Relaxed structures: P-3m1 La2O2S(0001) on Fdd2 Au2O3(010)

6 cells of La2O2S(0001) on 4 of Au2O3(010), with [11-20] along [001]; the film is strained by +0.4% and −4.8% in the plane and +2.1% along its normal. The learned potential PET-MAD placed the film on the substrate, for up to three pairs of terminations. DFT then relaxed up to 6 Å on each side of the interface, with the rest of the substrate held and the rest of the film rigid, and the same atoms of each slab alone.

The interface (56 Au, 36 La, 120 O and 18 S atoms), relaxed in r2SCAN+rVV10:
230
Lattice="3.8468 0 0 0 21.0839 0 0 0 56" pbc="T T F"
O 3.016 2.662 6.871
O 1.093 7.933 6.871
O 3.016 13.204 6.871
O 1.093 18.475 6.871
Au 0.563 1.391 7.385
Au 2.486 6.662 7.385
Au 0.563 11.933 7.385
Au 2.486 17.204 7.385
O 3.843 5.267 7.651
O 1.919 10.538 7.651
O 3.843 15.809 7.651
O 1.919 21.08 7.651
Au 2.688 3.848 8.389
Au 0.764 9.119 8.389
Au 2.688 14.39 8.389
Au 0.764 19.66 8.389
O 1.327 2.453 9.011
O 3.25 7.724 9.011
O 1.327 12.995 9.011
O 3.25 18.266 9.011
O 2.38 5.088 10.026
O 0.456 10.359 10.026
O 2.38 15.63 10.026
O 0.456 20.901 10.026
Au 1.875 1.235 10.509
Au 3.799 6.506 10.509
Au 1.875 11.777 10.509
Au 3.799 17.048 10.509
O 3.131 2.629 11.098
O 1.208 7.9 11.098
O 3.131 13.171 11.098
O 1.208 18.442 11.098
Au 1.897 4.037 11.67
Au 3.821 9.308 11.67
Au 1.897 14.579 11.67
Au 3.821 19.85 11.67
O 2.405 0.192 12.146
O 0.482 5.463 12.146
O 2.405 10.734 12.146
O 0.482 16.005 12.146
O 1.444 2.827 13.245
O 3.367 8.098 13.245
O 1.444 13.369 13.245
O 3.367 18.64 13.245
Au 2.864 1.401 13.715
Au 0.94 6.672 13.715
Au 2.864 11.943 13.715
Au 0.94 17.214 13.715
O 0.26 0 14.303
O 2.184 5.271 14.303
O 0.26 10.542 14.303
O 2.184 15.813 14.303
Au 0.94 3.87 14.891
Au 2.864 9.141 14.891
Au 0.94 14.412 14.891
Au 2.864 19.683 14.891
O 3.367 2.444 15.361
O 1.444 7.715 15.361
O 3.367 12.986 15.361
O 1.444 18.257 15.361
O 0.482 5.079 16.46
O 2.405 10.35 16.46
O 0.482 15.621 16.46
O 2.405 20.892 16.46
Au 3.825 1.234 16.931
Au 1.902 6.505 16.931
Au 3.825 11.776 16.931
Au 1.902 17.047 16.931
O 1.222 2.635 17.518
O 3.146 7.906 17.518
O 1.222 13.177 17.518
O 3.146 18.448 17.518
Au 3.825 4.037 18.106
Au 1.902 9.307 18.106
Au 3.825 14.579 18.106
Au 1.902 19.849 18.106
O 0.482 0.192 18.577
O 2.405 5.463 18.577
O 0.482 10.734 18.577
O 2.405 16.005 18.577
O 3.367 2.827 19.676
O 1.444 8.098 19.676
O 3.367 13.369 19.676
O 1.444 18.64 19.676
Au 0.94 1.401 20.146
Au 2.864 6.672 20.146
Au 0.94 11.943 20.146
Au 2.864 17.214 20.146
O 2.184 0 20.734
O 0.26 5.271 20.734
O 2.184 10.542 20.734
O 0.26 15.813 20.734
Au 2.864 3.87 21.322
Au 0.94 9.141 21.322
Au 2.864 14.412 21.322
Au 0.94 19.683 21.322
O 1.444 2.444 21.792
O 3.367 7.715 21.792
O 1.444 12.986 21.792
O 3.367 18.257 21.792
O 2.405 5.079 22.891
O 0.482 10.35 22.891
O 2.405 15.621 22.891
O 0.482 20.892 22.891
Au 1.862 1.233 23.331
Au 1.931 11.776 23.345
Au 3.811 6.51 23.403
Au 3.817 17.044 23.382
O 3.034 2.664 23.948
O 1.26 7.879 23.943
O 3.152 13.194 23.913
O 1.197 18.442 23.995
Au 1.786 4.059 24.527
Au 0.072 9.315 24.52
Au 1.897 14.577 24.503
Au 3.783 19.834 24.536
O 2.31 0.133 24.92
O 2.515 10.753 24.98
O 0.478 15.973 25.025
O 0.429 5.489 25.11
O 1.119 2.852 25.985
O 1.421 13.356 25.998
O 3.571 8.153 26.098
O 3.306 18.649 26.128
Au 2.486 1.349 26.501
Au 2.927 11.965 26.559
Au 0.842 17.152 26.65
Au 1.034 6.66 26.727
O 0.47 10.706 27.199
O 3.795 0.109 27.312
O 2.115 15.769 27.359
O 1.808 5.063 27.642
Au 0.395 3.64 27.744
Au 3.081 9.234 27.684
Au 2.572 19.695 27.724
Au 0.979 14.201 27.773
O 2.758 2.329 28.131
O 1.8 7.813 28.206
O 1.238 18.304 28.173
O 3.404 12.854 28.282
O 1.856 20.75 29.379
O 2.832 10.221 29.466
O 3.703 3.76 29.688
O 1.112 14.217 29.778
La 3.727 1.046 29.934
La 0.984 11.634 29.943
O 3.261 17.417 30.146
O 1.102 6.807 30.381
La 1.72 4.691 30.525
La 3.045 7.999 30.55
La 3.063 15.252 30.522
La 1.345 18.566 30.549
S 1.548 2.168 32.133
S 3.124 12.732 32.177
S 1.212 9.421 32.317
S 3.31 19.944 32.348
S 1.26 16.282 32.512
S 3.315 5.724 32.598
La 3.272 3.433 34.348
La 3.223 10.472 34.323
La 1.308 13.962 34.338
La 1.345 21.021 34.325
La 1.338 6.961 34.38
La 3.238 17.507 34.381
O 3.249 1.139 35.01
O 1.326 4.653 35.01
O 3.249 8.167 35.01
O 1.326 11.681 35.01
O 3.249 15.195 35.01
O 1.326 18.709 35.01
O 3.247 3.419 36.815
O 1.323 6.933 36.815
O 3.247 10.447 36.815
O 1.323 13.961 36.815
O 3.247 17.474 36.815
O 1.323 20.988 36.815
La 3.248 1.113 37.472
La 1.325 4.627 37.472
La 3.248 8.141 37.472
La 1.325 11.655 37.472
La 3.248 15.169 37.472
La 1.325 18.683 37.472
S 1.325 2.279 39.449
S 3.249 5.793 39.449
S 1.325 9.307 39.449
S 3.249 12.821 39.449
S 1.325 16.335 39.449
S 3.249 19.849 39.449
La 3.249 3.446 41.428
La 1.326 6.96 41.428
La 3.249 10.474 41.428
La 1.326 13.988 41.428
La 3.249 17.501 41.428
La 1.326 21.015 41.428
O 3.249 1.139 42.085
O 1.326 4.653 42.085
O 3.249 8.167 42.085
O 1.326 11.681 42.085
O 3.249 15.195 42.085
O 1.326 18.709 42.085
O 3.247 3.419 43.89
O 1.323 6.933 43.89
O 3.247 10.447 43.89
O 1.323 13.961 43.89
O 3.247 17.474 43.89
O 1.323 20.988 43.89
La 3.243 1.119 44.543
La 1.32 4.633 44.543
La 3.243 8.148 44.543
La 1.32 11.661 44.543
La 3.243 15.175 44.543
La 1.32 18.689 44.543
S 1.323 2.292 46.529
S 3.246 5.806 46.529
S 1.323 9.32 46.529
S 3.246 12.833 46.529
S 1.323 16.348 46.529
S 3.246 19.861 46.529
La 3.247 3.463 48.525
La 1.323 6.977 48.525
La 3.247 10.491 48.525
La 1.323 14.005 48.525
La 3.247 17.519 48.525
La 1.323 21.033 48.525
O 3.249 1.145 49.132
O 1.325 4.659 49.132
O 3.249 8.173 49.132
O 1.325 11.687 49.132
O 3.249 15.201 49.132
O 1.325 18.715 49.132

The strained slab of P-3m1 La2O2S(0001) alone (36 La, 36 O and 18 S atoms), relaxed in r2SCAN+rVV10:
90
Lattice="3.8468 0 0 0 21.0839 0 0 0 33.6" pbc="T T F"
O 3.259 3.402 7.132
O 1.335 6.916 7.132
O 3.259 10.429 7.132
O 1.334 13.943 7.132
O 3.258 17.457 7.132
O 1.334 20.971 7.132
La 3.258 1.079 7.743
La 1.334 4.594 7.743
La 3.259 8.108 7.743
La 1.333 11.622 7.743
La 3.257 15.136 7.743
La 1.334 18.649 7.743
S 1.334 2.255 9.721
S 3.258 5.769 9.721
S 1.335 9.283 9.721
S 3.258 12.797 9.721
S 1.334 16.311 9.721
S 3.258 19.825 9.721
La 3.257 3.434 11.699
La 1.334 6.948 11.7
La 3.257 10.462 11.699
La 1.334 13.976 11.699
La 3.257 17.49 11.7
La 1.334 21.004 11.699
O 3.258 1.133 12.36
O 1.334 4.647 12.36
O 3.258 8.161 12.36
O 1.334 11.675 12.36
O 3.258 15.189 12.36
O 1.334 18.703 12.36
O 3.255 3.412 14.165
O 1.332 6.926 14.165
O 3.255 10.44 14.165
O 1.332 13.954 14.165
O 3.255 17.468 14.165
O 1.332 20.982 14.165
La 3.257 1.107 14.822
La 1.333 4.621 14.822
La 3.257 8.135 14.822
La 1.333 11.649 14.822
La 3.257 15.163 14.822
La 1.333 18.677 14.822
S 1.334 2.273 16.799
S 3.257 5.787 16.799
S 1.334 9.301 16.799
S 3.257 12.815 16.799
S 1.334 16.329 16.799
S 3.257 19.843 16.799
La 3.258 3.439 18.778
La 1.334 6.953 18.778
La 3.258 10.467 18.778
La 1.334 13.981 18.778
La 3.258 17.495 18.778
La 1.334 21.009 18.778
O 3.258 1.133 19.436
O 1.334 4.647 19.436
O 3.258 8.161 19.436
O 1.334 11.675 19.436
O 3.258 15.189 19.436
O 1.334 18.703 19.436
O 3.255 3.412 21.24
O 1.332 6.926 21.24
O 3.255 10.44 21.24
O 1.332 13.954 21.24
O 3.255 17.468 21.24
O 1.332 20.982 21.24
La 3.252 1.113 21.893
La 1.328 4.627 21.893
La 3.252 8.141 21.893
La 1.328 11.655 21.893
La 3.252 15.169 21.893
La 1.328 18.683 21.893
S 1.331 2.285 23.879
S 3.255 5.799 23.879
S 1.331 9.313 23.879
S 3.255 12.827 23.879
S 1.331 16.341 23.879
S 3.255 19.855 23.879
La 3.255 3.457 25.875
La 1.332 6.971 25.875
La 3.255 10.485 25.875
La 1.332 13.999 25.875
La 3.255 17.513 25.875
La 1.332 21.027 25.875
O 3.257 1.139 26.482
O 1.334 4.652 26.482
O 3.257 8.166 26.482
O 1.334 11.681 26.482
O 3.257 15.194 26.482
O 1.334 18.708 26.482
